Relaxed structures: Pm-3m HoRh(110) on Fd-3m ZnGa2O4(110)

3 cells of HoRh(110) on 1 of ZnGa2O4(110), with [1-11] along [1-10]; the film is strained by +0.7% and +0.7% in the plane and −0.6% along its normal. The learned potential PET-MAD placed the film on the substrate, for up to three pairs of terminations. DFT then relaxed up to 6 Å on each side of the interface, with the rest of the substrate held and the rest of the film rigid, and the same atoms of each slab alone.

The interface (28 Ga, 15 Ho, 56 O, 15 Rh and 14 Zn atoms), relaxed in r2SCAN+rVV10:
128
Lattice="5.8848 0 0 0 8.3223 0 0 0 46.08" pbc="T T F"
O 2.953 4.869 6.948
O 2.944 1.288 7.328
Ga 2.947 3.179 7.371
Zn 2.944 6.181 8.342
Ga 1.605 0.915 8.73
Ga 4.281 0.913 8.733
O 1.551 2.928 8.697
O 4.336 2.924 8.703
O 1.428 7.407 8.652
O 4.459 7.407 8.652
Zn 0 3.943 8.955
O 0.002 0.962 9.837
Ga 0.002 7.223 9.91
O 2.943 1.165 10.102
Ga 2.942 3.124 10.183
O 2.942 5.07 10.213
O 0.001 5.299 10.225
Zn 0 2.032 11.547
O 1.31 7.183 11.549
O 1.576 3.222 11.584
O 4.307 3.221 11.584
Ga 1.485 5.237 11.566
Ga 4.399 5.237 11.565
O 4.574 7.184 11.551
Zn 2.942 8.228 11.624
O 2.942 5.106 12.894
O 0 5.296 12.894
Ga 2.942 3.121 13.028
Ga 0 7.282 13.028
O 0 0.945 13.163
O 2.942 1.135 13.163
Ga 1.471 1.04 14.5
Ga 4.414 1.04 14.5
O 1.605 3.026 14.5
O 4.279 3.026 14.5
Zn 0 4.161 14.5
Zn 2.942 6.242 14.5
O 1.337 7.377 14.5
O 4.548 7.377 14.5
O 0 0.945 15.837
O 2.942 1.135 15.837
Ga 2.942 3.121 15.971
Ga 0 7.282 15.971
O 2.942 5.106 16.105
O 0 5.296 16.105
Zn 2.942 0 17.442
Zn 0 2.081 17.442
O 1.605 3.216 17.442
O 4.279 3.216 17.442
Ga 1.471 5.202 17.442
Ga 4.414 5.202 17.442
O 1.337 7.187 17.442
O 4.548 7.187 17.442
O 2.942 5.106 18.779
O 0 5.296 18.779
Ga 2.942 3.121 18.913
Ga 0 7.282 18.913
O 0 0.945 19.048
O 2.942 1.135 19.048
Ga 1.471 1.04 20.384
Ga 4.414 1.04 20.384
O 1.605 3.026 20.384
O 4.279 3.026 20.384
Zn 0 4.161 20.384
Zn 2.942 6.242 20.384
O 1.337 7.377 20.384
O 4.548 7.377 20.384
O 0 0.945 21.721
O 2.942 1.135 21.721
Ga 2.942 3.121 21.856
Ga 0 7.282 21.856
O 2.942 5.106 21.99
O 0 5.296 21.99
Zn 5.882 2.079 23.325
O 1.597 3.216 23.312
O 4.282 3.214 23.317
Ga 1.484 5.208 23.337
Ga 4.403 5.205 23.335
O 1.318 7.184 23.317
O 4.564 7.186 23.33
Zn 2.938 8.263 23.271
O 0.002 5.273 24.64
O 2.948 5.105 24.692
O 2.932 1.125 24.81
Ga 2.929 3.121 24.773
Ga 0.003 7.248 24.818
O 5.876 0.969 25.013
Zn 5.832 3.986 26.078
Ga 1.557 0.986 26.188
Ga 4.317 0.97 26.168
O 1.592 2.959 26.24
O 1.367 7.368 26.193
O 4.199 2.95 26.259
O 4.608 7.352 26.285
Zn 2.993 6.205 26.608
O 2.945 0.878 27.44
Ga 2.847 3.781 27.638
O 5.635 4.644 27.863
Ho 0.201 6.667 27.958
Rh 2.573 5.729 29.262
Ho 3.307 0.202 29.382
Ho 5.66 3.229 29.391
Rh 0.391 0.445 29.721
Rh 2.647 2.885 29.879
Ho 5.449 7.086 31.65
Rh 4.41 1.594 31.845
Rh 0.557 4.39 31.838
Ho 3.467 4.468 31.756
Rh 2.39 7.131 31.807
Ho 1.457 1.591 31.921
Rh 0.52 0.203 34.139
Ho 3.462 0.203 34.139
Rh 2.481 2.977 34.139
Ho 5.424 2.977 34.139
Ho 1.5 5.751 34.139
Rh 4.443 5.751 34.139
Ho 1.503 1.592 36.54
Ho 3.464 4.366 36.54
Ho 5.426 7.14 36.54
Rh 4.444 1.589 36.624
Rh 0.521 4.363 36.624
Rh 2.483 7.137 36.624
Rh 0.525 0.201 38.749
Rh 2.486 2.975 38.749
Rh 4.448 5.749 38.749
Ho 3.462 0.206 39.01
Ho 5.424 2.981 39.01
Ho 1.501 5.755 39.01

The strained slab of Pm-3m HoRh(110) alone (15 Ho and 15 Rh atoms), relaxed in r2SCAN+rVV10:
30
Lattice="5.8848 0 0 0 8.3223 0 0 0 23.04" pbc="T T F"
Ho 3.431 0.138 6.742
Ho 5.393 2.912 6.742
Ho 1.47 5.686 6.742
Rh 0.491 0.135 7.002
Rh 2.453 2.909 7.002
Rh 4.414 5.684 7.002
Rh 4.412 1.524 9.111
Rh 0.489 4.298 9.111
Rh 2.45 7.072 9.111
Ho 1.47 1.524 9.158
Ho 3.431 4.298 9.158
Ho 5.393 7.072 9.158
Rh 0.489 0.137 11.518
Ho 3.431 0.137 11.518
Rh 2.45 2.911 11.518
Ho 5.393 2.911 11.518
Ho 1.47 5.685 11.518
Rh 4.412 5.685 11.518
Ho 1.472 1.526 13.919
Ho 3.433 4.3 13.919
Ho 5.395 7.074 13.919
Rh 4.413 1.523 14.002
Rh 0.49 4.297 14.002
Rh 2.452 7.071 14.002
Rh 0.494 0.135 16.128
Rh 2.456 2.909 16.128
Rh 4.417 5.683 16.128
Ho 3.432 0.141 16.389
Ho 5.393 2.915 16.389
Ho 1.47 5.689 16.389
